Relaxed point defects in Pt2SbSi2 (P63/mmc)

Each is one defect in a periodic cell, named by the atoms that it adds and removes. Nearby atoms may have rearranged, and its site needn't be the most stable one. Unless it was free, the lattice is the bulk crystal's, which may come from another functional.

One Pt vacancy (Pt27Sb14Si28), relaxed in r2SCAN:
69
Lattice="-10.2176 3.5395 0 2.0435 -10.6184 0 0 0 12.4638" pbc="T T T"
Si -0.006 -9.441 0.691
Si -6.125 -5.903 0.691
Si -8.173 -2.353 0.691
Si -2.065 -5.898 0.79
Si 0.01 -2.379 0.79
Si -4.075 -2.342 0.79
Si -6.131 1.18 0.775
Si -8.174 -4.719 0.95
Pt -2.011 -8.264 1.568
Pt 0.01 -4.765 1.573
Pt -4.131 -4.705 1.573
Pt -6.152 -1.205 1.568
Pt -2.009 -1.149 1.573
Pt -8.186 2.391 1.568
Sb -4.09 -7.076 3.092
Sb 0.036 -7.097 3.116
Sb -8.176 -7.039 3.116
Sb -6.164 -3.561 3.116
Sb -2.044 -3.539 3.08
Sb -8.175 -0.004 3.092
Sb -4.083 0.001 3.092
Pt -2.044 -8.238 4.613
Pt -8.174 -4.719 4.624
Pt -4.056 -4.739 4.62
Pt 0.002 -4.683 4.62
Pt -6.112 -1.19 4.613
Pt -2.076 -1.197 4.62
Pt -8.192 2.348 4.613
Si 0.003 -9.44 5.407
Si -6.131 -5.896 5.407
Si -2.007 -5.894 5.417
Si -8.177 -2.362 5.407
Si -4.101 -2.393 5.417
Si -0.022 -2.331 5.417
Si -6.131 1.18 5.381
Si -2.028 -8.263 6.998
Si -4.043 -4.761 7.013
Si -8.174 -4.719 7.03
Si 0.014 -4.66 7.013
Si -6.142 -1.191 6.998
Si -2.101 -1.197 7.013
Si -8.178 2.375 6.998
Pt -0.011 -9.453 7.791
Pt -6.112 -5.902 7.791
Pt -1.949 -5.921 7.823
Pt -4.153 -2.431 7.823
Pt -8.181 -2.343 7.791
Pt -0.029 -2.267 7.823
Pt -6.131 1.18 7.771
Sb -4.033 -7.096 9.251
Sb -2.044 -3.539 9.337
Sb -4.129 -0.038 9.251
Sb -8.186 0.056 9.251
Sb 0.055 -7.112 9.426
Sb -8.173 -7.015 9.426
Sb -6.186 -3.57 9.426
Pt -0.123 -9.515 10.797
Pt -6.003 -5.967 10.797
Pt -8.179 -2.215 10.797
Pt -6.131 1.18 10.836
Pt -2.055 -5.901 10.861
Pt 0.007 -2.369 10.861
Pt -4.083 -2.349 10.861
Si -2.053 -8.265 11.637
Si -4.08 -4.717 11.646
Si -0.006 -4.714 11.646
Si -6.132 -1.168 11.637
Si -2.045 -1.187 11.646
Si -8.163 2.355 11.637
